Relaxed crystal structures

ZnGa3ON3 (P1), relaxed in r2SCAN+rVV10:
{"group": "P1", "cell": {"a": 6.38, "b": 6.38, "c": 10.37, "alpha": 90.03, "beta": 90.05, "gamma": 119.99}, "sites": [["Zn", "1a", 0, 0, 0], ["Zn", "1a", 0.1611, 0.824, 0.2468], ["Zn", "1a", 0.4904, 0.4962, 0.4995], ["Zn", "1a", 0.6618, 0.8387, 0.7503], ["Ga", "1a", 0.1495, 0.324, 0.7556], ["Ga", "1a", 0.1574, 0.3377, 0.2554], ["Ga", "1a", 0.158, 0.8303, 0.7542], ["Ga", "1a", 0.4835, 0.9975, 0.0052], ["Ga", "1a", 0.4832, 0.4871, 0.004], ["Ga", "1a", 0.5011, 0.003, 0.5054], ["Ga", "1a", 0.6483, 0.8279, 0.2558], ["Ga", "1a", 0.658, 0.3233, 0.7537], ["Ga", "1a", 0.6585, 0.3286, 0.2542], ["Ga", "1a", 0.9834, 0.4845, 0.5035], ["Ga", "1a", 0.9853, 0.0022, 0.5058], ["Ga", "1a", 0.9913, 0.4964, 0.0041], ["O", "1a", 0.1556, 0.8288, 0.4496], ["O", "1a", 0.4848, 0.4849, 0.7013], ["O", "1a", 0.6446, 0.8218, 0.9494], ["O", "1a", 0.9834, 1.001, 0.1992], ["N", "1a", 0.1503, 0.3261, 0.4401], ["N", "1a", 0.1599, 0.3379, 0.94], ["N", "1a", 0.1601, 0.8229, 0.9405], ["N", "1a", 0.4842, 0.9991, 0.6898], ["N", "1a", 0.4901, 0.4958, 0.1911], ["N", "1a", 0.4994, 0.0017, 0.1896], ["N", "1a", 0.6567, 0.3295, 0.9403], ["N", "1a", 0.6594, 0.3265, 0.4403], ["N", "1a", 0.6604, 0.8365, 0.4407], ["N", "1a", 0.9839, 0.4867, 0.1899], ["N", "1a", 0.9899, 0.4964, 0.6902], ["N", "1a", 0.9999, 0.9995, 0.6905]]}

MgIn2GeN4 (Pc), relaxed in r2SCAN+rVV10:
{"group": "Pn", "cell": {"a": 6.723, "b": 5.868, "c": 5.45, "beta": 90.13}, "sites": [["Ge", "2a", 0, 0.8292, 0], ["In", "2a", 0.5006, 0.8455, 0.9963], ["In", "2a", 0.2483, 0.3349, 0.9966], ["Mg", "2a", 0.7518, 0.3286, 0.9957], ["N", "2a", 0.0059, 0.8193, 0.3409], ["N", "2a", -0.0059, 0.1319, 0.8937], ["N", "2a", 0.2265, 0.6824, 0.8774], ["N", "2a", 0.7736, 0.6706, 0.8935]]}

MgIn2GeN4 (Pc), relaxed in r2SCAN:
{"group": "Pn", "cell": {"a": 6.739, "b": 5.881, "c": 5.464, "beta": 90.13}, "sites": [["Ge", "2a", 0, 0.8291, 0], ["In", "2a", 0.5005, 0.8457, 0.9963], ["In", "2a", 0.2483, 0.3346, 0.9965], ["Mg", "2a", 0.7518, 0.3285, 0.9957], ["N", "2a", 0.0057, 0.8194, 0.3407], ["N", "2a", 0.9943, 0.1316, 0.8936], ["N", "2a", 0.2264, 0.6823, 0.8779], ["N", "2a", 0.7737, 0.6709, 0.8934]]}

ZnIn2GeN4 (I-42m), relaxed in r2SCAN+rVV10:
{"group": "I-42m", "cell": {"a": 4.76, "c": 9.374}, "sites": [["Zn", "2a", 0, 0, 0], ["In", "4d", 0, 0.5, 0.25], ["Ge", "2b", 0, 0, 0.5], ["N", "8i", 0.2322, 0.2322, 0.3898]]}

ZnIn2GeN4 (Pc), relaxed in r2SCAN+rVV10:
{"group": "Pn", "cell": {"a": 6.686, "b": 5.81, "c": 5.443, "beta": 90.03}, "sites": [["Ge", "2a", 0, 0.8275, 0], ["In", "2a", 0.5012, 0.8447, 0.9973], ["In", "2a", 0.2482, 0.3376, 0.9977], ["Zn", "2a", 0.7518, 0.3271, 0.9984], ["N", "2a", 0.0085, 0.8166, 0.3413], ["N", "2a", 0.9924, 0.1335, 0.894], ["N", "2a", 0.2274, 0.6845, 0.8727], ["N", "2a", 0.7732, 0.6663, 0.8942]]}

ZnTiN2 (Pna21), relaxed in r2SCAN+rVV10:
{"group": "Pna2_1", "cell": {"a": 5.641, "b": 6.511, "c": 5.172}, "sites": [["Zn", "4a", 0.0867, 0.124, 0], ["Ti", "4a", 0.0838, 0.6258, 0.0008], ["N", "4a", 0.0711, 0.615, 0.6295], ["N", "4a", 0.0891, 0.1345, 0.6058]]}

ZnIn2GeN4 (Pmn21), relaxed in r2SCAN+rVV10:
{"group": "Pmn2_1", "cell": {"a": 6.723, "b": 5.798, "c": 5.444}, "sites": [["Ge", "2a", 0, 0.8312, 0], ["Zn", "2a", 0, 0.1578, 0.4983], ["In", "4b", 0.2483, 0.3231, 0.9994], ["N", "4b", 0.2336, 0.6821, 0.896], ["N", "2a", 0, 0.1278, 0.8716], ["N", "2a", 0, 0.8398, 0.341]]}
